Relaxed surfaces of PTe13Pt14 (R3)

Miller indices refer to the conventional cell with roughly a = 10.5 Å, c = 20.8 Å. A slab's termination, or an adsorbate's site, needn't be the most stable one. Unless it was free, the lattice is the bulk crystal's, which may come from another functional.

A (0001) slab (2 P, 28 Pt and 26 Te atoms), relaxed in r2SCAN with the first 34 atoms held:
56
Lattice="10.4546 0 0 -5.2273 9.0539 0 0 0 25.3039" pbc="T T F"
Te 4.496 0.858 5.878
Te 0.743 2.168 5.871
Te 7.464 3.465 5.878
Te 3.722 4.731 5.878
Te -3.721 7.326 5.871
Te 2.978 8.613 5.871
P 0 6.036 6.716
Pt 0 0 7.135
Pt 6.73 1.293 7.142
Pt 2.982 2.579 7.142
Pt -0.738 3.933 7.094
Pt 5.97 5.182 7.142
Pt 2.19 6.449 7.094
Pt -1.452 7.726 7.094
Pt 2.252 0.408 8.626
Pt 8.975 1.747 8.626
Pt 5.227 3.018 8.635
Pt 4.454 6.899 8.626
Pt 1.48 4.31 8.663
Pt -2.235 5.618 8.663
Pt 0.755 8.181 8.663
Te 4.481 0.861 9.895
Te 0.766 2.132 9.888
Te 7.468 3.45 9.895
Te 3.733 4.742 9.895
Te -3.764 7.325 9.888
Te 2.998 8.652 9.888
Te 0 6.036 9.982
Te 6.74 1.291 12.822
Te 2.975 2.571 12.822
Te -0.731 3.87 12.829
Te 5.967 5.192 12.822
Te 2.241 6.486 12.829
Te -1.51 7.752 12.829
P 0 0 13.542
Pt 2.17 0.413 14.049
Pt 9.011 1.673 14.049
Pt 4.5 6.968 14.049
Pt 5.227 3.018 14.078
Pt 1.505 4.312 14.098
Pt -2.245 5.595 14.098
Pt 0.74 8.201 14.098
Pt 4.448 0.865 15.566
Pt 0.748 2.148 15.604
Pt 7.482 3.42 15.566
Pt 3.752 4.769 15.566
Pt 0 6.036 15.578
Pt -3.741 7.332 15.604
Pt 2.993 8.628 15.604
Te 6.686 1.284 16.822
Te 2.997 2.622 16.822
Te -0.748 3.885 16.843
Te 5.999 5.148 16.822
Te 2.237 6.464 16.843
Te -1.489 7.759 16.843
Te 0 0 16.923

A (0001) slab with H added as an adsorbate (1 H, 2 P, 28 Pt and 26 Te atoms), relaxed in r2SCAN with the first 35 atoms held:
57
Lattice="10.4546 0 0 -5.2273 9.0539 0 0 0 25.3039" pbc="T T F"
Te 0 0 5.89
Te 6.686 1.285 5.986
Te 2.997 2.621 5.986
Te -0.746 3.885 5.966
Te 5.999 5.148 5.986
Te 2.236 6.466 5.966
Te -1.49 7.758 5.966
Pt 4.448 0.863 7.243
Pt 0.75 2.148 7.207
Pt 7.483 3.421 7.243
Pt 3.751 4.77 7.243
Pt 0 6.036 7.235
Pt -3.742 7.331 7.207
Pt 2.992 8.629 7.207
Pt 5.227 3.018 8.73
Pt 1.504 4.312 8.718
Pt -2.245 5.595 8.718
Pt 0.741 8.201 8.718
Pt 2.171 0.41 8.763
Pt 9.014 1.675 8.763
Pt 4.497 6.969 8.763
P 0 0 9.28
Te 6.74 1.291 9.982
Te 2.975 2.571 9.982
Te -0.731 3.87 9.975
Te 5.967 5.192 9.982
Te 2.241 6.486 9.975
Te -1.51 7.752 9.975
Te 0 6.036 12.822
Te 4.481 0.861 12.909
Te 0.766 2.132 12.916
Te 7.468 3.45 12.909
Te 3.733 4.742 12.909
Te -3.764 7.325 12.916
Te 2.998 8.652 12.916
Pt 1.487 4.303 14.136
Pt -2.244 5.615 14.135
Pt 0.757 8.19 14.135
Pt 2.252 0.407 14.185
Pt 8.977 1.746 14.185
Pt 5.227 3.018 14.171
Pt 4.454 6.901 14.185
Pt 0 0 15.683
Pt 6.732 1.297 15.661
Pt 2.985 2.575 15.661
Pt -0.721 3.977 15.678
Pt 5.965 5.182 15.661
Pt 2.144 6.442 15.677
Pt -1.423 7.69 15.677
P 0 6.037 16.43
Te 4.488 0.835 16.904
Te 0.729 2.189 16.912
Te 7.487 3.469 16.903
Te 3.707 4.75 16.903
Te -3.696 7.328 16.913
Te 2.968 8.591 16.913
H -0.001 6.039 17.852

A (0001) slab (2 P, 28 Pt and 26 Te atoms), relaxed in r2SCAN with the first 35 atoms held:
56
Lattice="10.4546 0 0 -5.2273 9.0539 0 0 0 25.3039" pbc="T T F"
Te 0 0 5.89
Te 6.686 1.285 5.986
Te 2.997 2.621 5.986
Te -0.746 3.885 5.966
Te 5.999 5.148 5.986
Te 2.236 6.466 5.966
Te -1.49 7.758 5.966
Pt 4.448 0.863 7.243
Pt 0.75 2.148 7.207
Pt 7.483 3.421 7.243
Pt 3.751 4.77 7.243
Pt 0 6.036 7.235
Pt -3.742 7.331 7.207
Pt 2.992 8.629 7.207
Pt 5.227 3.018 8.73
Pt 1.504 4.312 8.718
Pt -2.245 5.595 8.718
Pt 0.741 8.201 8.718
Pt 2.171 0.41 8.763
Pt 9.014 1.675 8.763
Pt 4.497 6.969 8.763
P 0 0 9.28
Te 6.74 1.291 9.982
Te 2.975 2.571 9.982
Te -0.731 3.87 9.975
Te 5.967 5.192 9.982
Te 2.241 6.486 9.975
Te -1.51 7.752 9.975
Te 0 6.036 12.822
Te 4.481 0.861 12.909
Te 0.766 2.132 12.916
Te 7.468 3.45 12.909
Te 3.733 4.742 12.909
Te -3.764 7.325 12.916
Te 2.998 8.652 12.916
Pt 2.246 0.416 14.187
Pt 8.971 1.738 14.187
Pt 5.227 3.018 14.177
Pt 1.477 4.311 14.153
Pt -2.232 5.619 14.153
Pt 4.464 6.901 14.187
Pt 0.755 8.177 14.153
Pt 0 0 15.682
Pt 6.729 1.29 15.667
Pt 2.979 2.582 15.667
Pt -0.74 3.928 15.715
Pt 5.973 5.183 15.667
Pt 2.195 6.449 15.715
Pt -1.455 7.73 15.715
P 0 6.035 16.084
Te 4.494 0.861 16.932
Te 0.742 2.169 16.942
Te 7.462 3.462 16.932
Te 3.726 4.732 16.932
Te -3.72 7.327 16.942
Te 2.978 8.612 16.942

A (0001) slab with CO added as an adsorbate (1 C, 1 O, 2 P, 28 Pt and 26 Te atoms), relaxed in r2SCAN with the first 35 atoms held:
58
Lattice="10.4546 0 0 -5.2273 9.0539 0 0 0 25.3039" pbc="T T F"
Te 0 0 5.89
Te 6.686 1.285 5.986
Te 2.997 2.621 5.986
Te -0.746 3.885 5.966
Te 5.999 5.148 5.986
Te 2.236 6.466 5.966
Te -1.49 7.758 5.966
Pt 4.448 0.863 7.243
Pt 0.75 2.148 7.207
Pt 7.483 3.421 7.243
Pt 3.751 4.77 7.243
Pt 0 6.036 7.235
Pt -3.742 7.331 7.207
Pt 2.992 8.629 7.207
Pt 5.227 3.018 8.73
Pt 1.504 4.312 8.718
Pt -2.245 5.595 8.718
Pt 0.741 8.201 8.718
Pt 2.171 0.41 8.763
Pt 9.014 1.675 8.763
Pt 4.497 6.969 8.763
P 0 0 9.28
Te 6.74 1.291 9.982
Te 2.975 2.571 9.982
Te -0.731 3.87 9.975
Te 5.967 5.192 9.982
Te 2.241 6.486 9.975
Te -1.51 7.752 9.975
Te 0 6.036 12.822
Te 4.481 0.861 12.909
Te 0.766 2.132 12.916
Te 7.468 3.45 12.909
Te 3.733 4.742 12.909
Te -3.764 7.325 12.916
Te 2.998 8.652 12.916
Pt 1.488 4.304 14.132
Pt -2.244 5.613 14.132
Pt 0.756 8.191 14.132
Pt 2.255 0.408 14.196
Pt 8.974 1.75 14.197
Pt 5.227 3.018 14.174
Pt 4.452 6.897 14.197
Pt 0 0 15.689
Pt 6.721 1.285 15.668
Pt 2.98 2.591 15.668
Pt -0.735 3.935 15.683
Pt 5.982 5.178 15.667
Pt 2.186 6.45 15.684
Pt -1.453 7.723 15.681
P 0 6.035 16.31
Te 4.48 0.86 16.917
Te 0.741 2.169 16.93
Te 7.469 3.45 16.917
Te 3.733 4.744 16.917
Te -3.718 7.328 16.93
Te 2.978 8.611 16.931
C -0.023 6.047 18.042
O -0.042 6.057 19.192

A (0001) slab with CO added as an adsorbate (1 C, 1 O, 2 P, 28 Pt and 26 Te atoms), relaxed in r2SCAN with the first 34 atoms held:
58
Lattice="10.4546 0 0 -5.2273 9.0539 0 0 0 25.3039" pbc="T T F"
Te 4.496 0.858 5.878
Te 0.743 2.168 5.871
Te 7.464 3.465 5.878
Te 3.722 4.731 5.878
Te -3.721 7.326 5.871
Te 2.978 8.613 5.871
P 0 6.036 6.716
Pt 0 0 7.135
Pt 6.73 1.293 7.142
Pt 2.982 2.579 7.142
Pt -0.738 3.933 7.094
Pt 5.97 5.182 7.142
Pt 2.19 6.449 7.094
Pt -1.452 7.726 7.094
Pt 2.252 0.408 8.626
Pt 8.975 1.747 8.626
Pt 5.227 3.018 8.635
Pt 4.454 6.899 8.626
Pt 1.48 4.31 8.663
Pt -2.235 5.618 8.663
Pt 0.755 8.181 8.663
Te 4.481 0.861 9.895
Te 0.766 2.132 9.888
Te 7.468 3.45 9.895
Te 3.733 4.742 9.895
Te -3.764 7.325 9.888
Te 2.998 8.652 9.888
Te 0 6.036 9.982
Te 6.74 1.291 12.822
Te 2.975 2.571 12.822
Te -0.731 3.87 12.829
Te 5.967 5.192 12.822
Te 2.241 6.486 12.829
Te -1.51 7.752 12.829
P -5.227 9.053 13.57
Pt 2.173 0.415 14.051
Pt 9.01 1.674 14.05
Pt 5.227 3.018 14.07
Pt 1.503 4.31 14.098
Pt -2.247 5.597 14.098
Pt 4.5 6.964 14.051
Pt 0.743 8.201 14.098
Pt 4.45 0.869 15.566
Pt 0.747 2.146 15.614
Pt 7.479 3.418 15.564
Pt 3.754 4.764 15.567
Pt -0.002 6.036 15.578
Pt -3.742 7.336 15.614
Pt 2.997 8.627 15.614
Te 6.688 1.284 16.828
Te 2.996 2.62 16.831
Te -0.752 3.884 16.844
Te 6 5.148 16.824
Te 2.238 6.459 16.84
Te -1.487 7.764 16.844
Te 0.001 0.001 16.945
C 4.128 5.786 20.048
O 4.47 6.792 20.427

A (0001) slab (2 P, 28 Pt and 26 Te atoms), relaxed in HSE06+D4 with the first 35 atoms held:
56
Lattice="10.4546 0 0 -5.2273 9.0539 0 0 0 25.3039" pbc="T T F"
Te 0 0 5.89
Te 6.686 1.285 5.986
Te 2.997 2.621 5.986
Te -0.746 3.885 5.966
Te 5.999 5.148 5.986
Te 2.236 6.466 5.966
Te -1.49 7.758 5.966
Pt 4.448 0.863 7.243
Pt 0.75 2.148 7.207
Pt 7.483 3.421 7.243
Pt 3.751 4.77 7.243
Pt 0 6.036 7.235
Pt -3.742 7.331 7.207
Pt 2.992 8.629 7.207
Pt 5.227 3.018 8.73
Pt 1.504 4.312 8.718
Pt -2.245 5.595 8.718
Pt 0.741 8.201 8.718
Pt 2.171 0.41 8.763
Pt 9.014 1.675 8.763
Pt 4.497 6.969 8.763
P 0 0 9.28
Te 6.74 1.291 9.982
Te 2.975 2.571 9.982
Te -0.731 3.87 9.975
Te 5.967 5.192 9.982
Te 2.241 6.486 9.975
Te -1.51 7.752 9.975
Te 0 6.036 12.822
Te 4.481 0.861 12.909
Te 0.766 2.132 12.916
Te 7.468 3.45 12.909
Te 3.733 4.742 12.909
Te -3.764 7.325 12.916
Te 2.998 8.652 12.916
Pt 2.25 0.412 14.142
Pt 8.973 1.743 14.142
Pt 5.227 3.018 14.132
Pt 1.477 4.307 14.118
Pt -2.236 5.622 14.118
Pt 4.459 6.899 14.142
Pt 0.759 8.179 14.118
Pt 0 0 15.577
Pt 6.729 1.296 15.568
Pt 2.985 2.579 15.568
Pt -0.741 3.929 15.618
Pt 5.968 5.179 15.568
Pt 2.195 6.447 15.618
Pt -1.454 7.731 15.618
P 0 6.036 15.958
Te 4.498 0.86 16.792
Te 0.742 2.17 16.796
Te 7.461 3.465 16.792
Te 3.724 4.729 16.792
Te -3.719 7.326 16.796
Te 2.977 8.612 16.796

A (0001) slab with H added as an adsorbate (1 H, 2 P, 28 Pt and 26 Te atoms), relaxed in HSE06+D4 with the first 35 atoms held:
57
Lattice="10.4546 0 0 -5.2273 9.0539 0 0 0 25.3039" pbc="T T F"
Te 0 0 5.89
Te 6.686 1.285 5.986
Te 2.997 2.621 5.986
Te -0.746 3.885 5.966
Te 5.999 5.148 5.986
Te 2.236 6.466 5.966
Te -1.49 7.758 5.966
Pt 4.448 0.863 7.243
Pt 0.75 2.148 7.207
Pt 7.483 3.421 7.243
Pt 3.751 4.77 7.243
Pt 0 6.036 7.235
Pt -3.742 7.331 7.207
Pt 2.992 8.629 7.207
Pt 5.227 3.018 8.73
Pt 1.504 4.312 8.718
Pt -2.245 5.595 8.718
Pt 0.741 8.201 8.718
Pt 2.171 0.41 8.763
Pt 9.014 1.675 8.763
Pt 4.497 6.969 8.763
P 0 0 9.28
Te 6.74 1.291 9.982
Te 2.975 2.571 9.982
Te -0.731 3.87 9.975
Te 5.967 5.192 9.982
Te 2.241 6.486 9.975
Te -1.51 7.752 9.975
Te 0 6.036 12.822
Te 4.481 0.861 12.909
Te 0.766 2.132 12.916
Te 7.468 3.45 12.909
Te 3.733 4.742 12.909
Te -3.764 7.325 12.916
Te 2.998 8.652 12.916
Pt 2.253 0.401 14.132
Pt 8.981 1.751 14.132
Pt 5.227 3.018 14.117
Pt 1.484 4.3 14.089
Pt -2.245 5.619 14.089
Pt 4.448 6.903 14.132
Pt 0.761 8.189 14.089
Pt 6.732 1.297 15.549
Pt 2.985 2.575 15.549
Pt 5.965 5.182 15.549
Pt 0 0 15.57
Pt -0.722 3.979 15.568
Pt 2.143 6.439 15.568
Pt -1.42 7.69 15.568
P 0 6.036 16.301
Te 4.488 0.837 16.756
Te 0.728 2.192 16.76
Te 7.486 3.468 16.756
Te 3.709 4.749 16.756
Te -3.693 7.328 16.76
Te 2.965 8.588 16.76
H 0 6.036 17.719

A (0001) slab with CO added as an adsorbate (1 C, 1 O, 2 P, 28 Pt and 26 Te atoms), relaxed in HSE06+D4 with the first 35 atoms held:
58
Lattice="10.4546 0 0 -5.2273 9.0539 0 0 0 25.3039" pbc="T T F"
Te 0 0 5.89
Te 6.686 1.285 5.986
Te 2.997 2.621 5.986
Te -0.746 3.885 5.966
Te 5.999 5.148 5.986
Te 2.236 6.466 5.966
Te -1.49 7.758 5.966
Pt 4.448 0.863 7.243
Pt 0.75 2.148 7.207
Pt 7.483 3.421 7.243
Pt 3.751 4.77 7.243
Pt 0 6.036 7.235
Pt -3.742 7.331 7.207
Pt 2.992 8.629 7.207
Pt 5.227 3.018 8.73
Pt 1.504 4.312 8.718
Pt -2.245 5.595 8.718
Pt 0.741 8.201 8.718
Pt 2.171 0.41 8.763
Pt 9.014 1.675 8.763
Pt 4.497 6.969 8.763
P 0 0 9.28
Te 6.74 1.291 9.982
Te 2.975 2.571 9.982
Te -0.731 3.87 9.975
Te 5.967 5.192 9.982
Te 2.241 6.486 9.975
Te -1.51 7.752 9.975
Te 0 6.036 12.822
Te 4.481 0.861 12.909
Te 0.766 2.132 12.916
Te 7.468 3.45 12.909
Te 3.733 4.742 12.909
Te -3.764 7.325 12.916
Te 2.998 8.652 12.916
Pt 2.255 0.402 14.147
Pt 8.979 1.752 14.148
Pt 5.227 3.018 14.121
Pt 1.485 4.299 14.086
Pt -2.247 5.618 14.086
Pt 4.447 6.9 14.148
Pt 0.761 8.191 14.086
Pt 0 0 15.587
Pt 6.723 1.286 15.561
Pt 2.979 2.589 15.561
Pt -0.741 3.934 15.577
Pt 5.98 5.179 15.561
Pt 2.19 6.445 15.577
Pt -1.45 7.728 15.577
P 0 6.036 16.162
Te 4.482 0.865 16.781
Te 0.738 2.174 16.789
Te 7.464 3.449 16.781
Te 3.735 4.74 16.781
Te -3.714 7.328 16.789
Te 2.976 8.606 16.789
C -0.001 6.037 17.9
O -0.005 6.039 19.04
